Relaxed crystal structures

Ca3Sb2 (P-3m1), relaxed in r2SCAN:
{"group": "P-3m1", "cell": {"a": 5.118, "c": 7.495}, "sites": [["Ca", "1a", 0, 0, 0], ["Ca", "2d", "1/3", "2/3", 0.3405], ["Sb", "2d", "1/3", "2/3", 0.7754]]}

Sr2CaSb2 (P-3m1), relaxed in r2SCAN:
{"group": "P-3m1", "cell": {"a": 5.49, "c": 7.071}, "sites": [["Ca", "1a", 0, 0, 0], ["Sr", "2d", "1/3", "2/3", 0.3087], ["Sb", "2d", "1/3", "2/3", 0.793]]}
